Relaxed crystal structures

Y4N2Te2S (C2/m), relaxed in r2SCAN:
{"group": "C2/m", "cell": {"a": 13.88, "b": 4.023, "c": 10.491, "beta": 131.75}, "sites": [["Y", "4i", 0.2406, 0, 0.3623], ["Y", "4i", 0.4493, 0, 0.1405], ["N", "4i", 0.3482, 0, 0.6412], ["Te", "4i", 0.1548, 0, 0.7596], ["S", "2a", 0, 0, 0]]}

Y4N2Se2S (C2/m), relaxed in r2SCAN:
{"group": "C2/m", "cell": {"a": 13.254, "b": 3.905, "c": 10.077, "beta": 129.8}, "sites": [["Y", "4i", 0.241, 0, 0.3561], ["Y", "4i", 0.4415, 0, 0.1438], ["N", "4i", 0.3531, 0, 0.6403], ["Se", "4i", 0.165, 0, 0.7725], ["S", "2a", 0, 0, 0]]}

NaY2NS2 (P-3m1), relaxed in r2SCAN:
{"group": "P-3m1", "cell": {"a": 3.734, "c": 9.628}, "sites": [["N", "1a", 0, 0, 0], ["Y", "2d", "1/3", "2/3", 0.1424], ["S", "2d", "1/3", "2/3", 0.6911], ["Na", "1b", 0, 0, 0.5]]}

CaY2NS2 (P-3m1), relaxed in r2SCAN:
{"group": "P-3m1", "cell": {"a": 3.722, "c": 9.568}, "sites": [["N", "1a", 0, 0, 0], ["Y", "2d", "1/3", "2/3", 0.1347], ["S", "2d", "1/3", "2/3", 0.6805], ["Ca", "1b", 0, 0, 0.5]]}

Ca4N2S (Cmcm), relaxed in r2SCAN:
{"group": "Cmcm", "cell": {"a": 3.667, "b": 12.106, "c": 11.931}, "sites": [["Ca", "4a", 0, 0, 0], ["Ca", "4c", 0, 0.4439, 0.25], ["Ca", "8f", 0, 0.2642, 0.604], ["N", "8f", 0, 0.3639, 0.069], ["S", "4c", 0, 0.1111, 0.25]]}

Ca4N2S (Pnma), relaxed in r2SCAN:
{"group": "Pnma", "cell": {"a": 10.926, "b": 3.674, "c": 12.949}, "sites": [["S", "4c", 0.7545, 0.25, 0.6573], ["N", "4c", 0.4238, 0.25, 0.106], ["N", "4c", 0.4273, 0.25, 0.6093], ["Ca", "4c", 0.2089, 0.25, 0.164], ["Ca", "4c", 0.1197, 0.25, 0.4807], ["Ca", "4c", 0.5198, 0.25, 0.7855], ["Ca", "4c", 0.4257, 0.25, 0.4266]]}
